Relaxed surfaces of AlGeS (R-3m)

Miller indices refer to the conventional cell with roughly a = 3.7 Å, c = 32.9 Å. A slab's termination, or an adsorbate's site, needn't be the most stable one. Unless it was free, the lattice is the bulk crystal's, which may come from another functional.

A (0001) slab (2 Al, 2 Ge and 2 S atoms), relaxed in r2SCAN+D4:
6
Lattice="3.7529 0 0 -1.8764 3.2501 0 0 0 21.59" pbc="T T F"
S 0 0 6.958
Al 1.876 1.083 7.889
Ge 1.876 1.083 10.322
Ge 0 2.167 11.268
Al 0 2.167 13.701
S 0 0 14.632
